Relaxed crystal structures

Li3Y3ZrO8 (C222), relaxed in HSE06:
{"group": "C222", "cell": {"a": 6.144, "b": 10.621, "c": 6.042}, "sites": [["Li", "2a", 0, 0, 0], ["Li", "4k", 0.25, 0.25, 0.2406], ["Y", "2b", 0, 0.5, 0], ["Y", "4k", 0.25, 0.25, 0.7465], ["Zr", "2d", 0, 0, 0.5], ["O", "4g", 0, 0.2868, 0], ["O", "4h", 0, 0.2028, 0.5], ["O", "8l", 0.224, 0.0321, 0.7569]]}

ZrO2 (Pbca), relaxed in HSE06:
{"group": "Pbca", "cell": {"a": 10.067, "b": 5.248, "c": 5.085}, "sites": [["Zr", "8c", 0.8843, 0.0342, 0.2531], ["O", "8c", 0.789, 0.3728, 0.125], ["O", "8c", 0.9784, 0.739, 0.4981]]}

ZrO2 (Pnma), relaxed in HSE06:
{"group": "Pnma", "cell": {"a": 5.552, "b": 3.338, "c": 6.476}, "sites": [["Zr", "4c", 0.2484, 0.25, 0.1076], ["O", "4c", 0.3608, 0.25, 0.4237], ["O", "4c", 0.0224, 0.75, 0.3405]]}

ZrO2 (Fm-3m), relaxed in HSE06:
{"group": "Fm-3m", "cell": {"a": 5.07}, "sites": [["Zr", "4a", 0, 0, 0], ["O", "8c", 0.25, 0.25, 0.25]]}

ZrO2 (P-43m), relaxed in HSE06:
{"group": "P-43m", "cell": {"a": 5.095}, "sites": [["Zr", "1a", 0, 0, 0], ["Zr", "3c", 0, 0.5, 0.5], ["O", "4e", 0.2768, 0.2768, 0.2768], ["O", "4e", 0.7705, 0.7705, 0.7705]]}

LiYZr7O16 (F-43m), relaxed in HSE06:
{"group": "F-43m", "cell": {"a": 10.306}, "sites": [["Li", "4a", 0, 0, 0], ["Y", "4c", 0.25, 0.25, 0.25], ["Zr", "4d", 0.75, 0.75, 0.75], ["Zr", "24f", 0.258, 0, 0], ["O", "16e", 0.1064, 0.1064, 0.1064], ["O", "16e", 0.3711, 0.3711, 0.3711], ["O", "16e", 0.6135, 0.6135, 0.6135], ["O", "16e", 0.864, 0.864, 0.864]]}
